Relaxed structures: Fm-3m Xe(100) on Pm-3m BaSnO3(100)

1 cell of Xe(100) on 1 of BaSnO3(100), with [01-1] along [010]; the film is strained by −4.7% and −4.7% in the plane and +5.5% along its normal. The learned potential PET-MAD placed the film on the substrate, for up to three pairs of terminations. DFT then relaxed up to 6 Å on each side of the interface, with the rest of the substrate held and the rest of the film rigid, and the same atoms of each slab alone.

The interface (Ba5O15Sn5Xe6), relaxed in r2SCAN+rVV10:
31
Lattice="4.1233 0 0 0 4.1233 0 0 0 51.2" pbc="T T F"
O 2.059 2.06 6.584
Ba 0.001 4.122 6.708
O 0 2.06 8.644
Sn 2.061 2.059 8.623
O 2.062 4.122 8.644
O 2.061 2.062 10.693
Ba 4.121 4.12 10.722
O 2.062 0 12.757
O 0 2.062 12.757
Sn 2.062 2.062 12.757
Ba 0 0 14.818
O 2.062 2.062 14.818
O 2.062 0 16.88
O 0 2.062 16.88
Sn 2.062 2.062 16.88
Ba 0 0 18.941
O 2.062 2.062 18.941
O 2.062 0.001 21.001
O 0 2.062 21.001
Sn 2.062 2.062 20.998
Ba 0 0.002 23.104
O 2.062 2.063 23.06
O 2.062 0.002 25.089
O 0 2.064 25.089
Sn 2.062 2.063 25.081
Xe 4.12 0.015 28.29
Xe 2.065 2.09 31.512
Xe 0.001 0.039 34.755
Xe 2.062 2.101 37.982
Xe 4.112 0.029 41.258
Xe 2.041 2.099 44.566

The strained slab of Fm-3m Xe(100) alone (Xe6), relaxed in r2SCAN+rVV10:
6
Lattice="4.1233 0 0 0 4.1233 0 0 0 30.24" pbc="T T F"
Xe 4.088 0.055 6.944
Xe 2.049 2.092 10.218
Xe 4.121 0.044 13.485
Xe 2.06 2.105 16.713
Xe 4.109 0.033 19.988
Xe 2.038 2.103 23.296

The interface (Ba5O15Sn5Xe6), relaxed in r2SCAN+rVV10:
31
Lattice="4.1233 0 0 0 4.1233 0 0 0 51.2" pbc="T T F"
Sn 2.06 2.06 6.544
O 4.122 2.059 6.526
O 2.064 4.122 6.526
Ba 4.122 4.12 8.517
O 2.062 2.061 8.57
O 0.001 2.061 10.626
Sn 2.062 2.06 10.632
O 2.064 4.122 10.627
Ba 0 0 12.687
O 2.062 2.062 12.687
O 2.062 0 14.749
O 0 2.062 14.749
Sn 2.062 2.062 14.749
Ba 0 0 16.81
O 2.062 2.062 16.81
O 2.062 0 18.872
O 0 2.062 18.872
Sn 2.062 2.062 18.872
Ba 0 0.001 20.913
O 2.061 2.062 20.932
O 2.063 0.001 22.983
Sn 2.062 2.063 23.012
O 4.123 2.063 22.982
Ba 0.004 0.004 24.917
O 2.058 2.062 25.049
Xe 3.567 2.08 28.366
Xe 1.521 0.019 31.601
Xe 3.596 2.088 34.829
Xe 1.535 0.026 38.056
Xe 3.584 2.077 41.332
Xe 1.513 0.024 44.639
